Relaxed crystal structures

Sn(SCN)F (Pnma), relaxed in HSE06+D3:
{"group": "Pnma", "cell": {"a": 7.611, "b": 4.284, "c": 11.841}, "sites": [["Sn", "4c", 0.1341, 0.25, 0.1022], ["C", "4c", 0.4322, 0.25, 0.8921], ["N", "4c", 0.3177, 0.25, 0.9576], ["S", "4c", 0.0856, 0.25, 0.7026], ["F", "4c", 0.4202, 0.25, 0.5258]]}

Sn(SCN)F (Pnma), relaxed in rev-vdW-DF2:
{"group": "Pnma", "cell": {"a": 7.712, "b": 4.321, "c": 11.816}, "sites": [["Sn", "4c", 0.1364, 0.25, 0.1022], ["C", "4c", 0.4357, 0.25, 0.8893], ["N", "4c", 0.3208, 0.25, 0.9556], ["S", "4c", 0.0873, 0.25, 0.7067], ["F", "4c", 0.4166, 0.25, 0.5246]]}
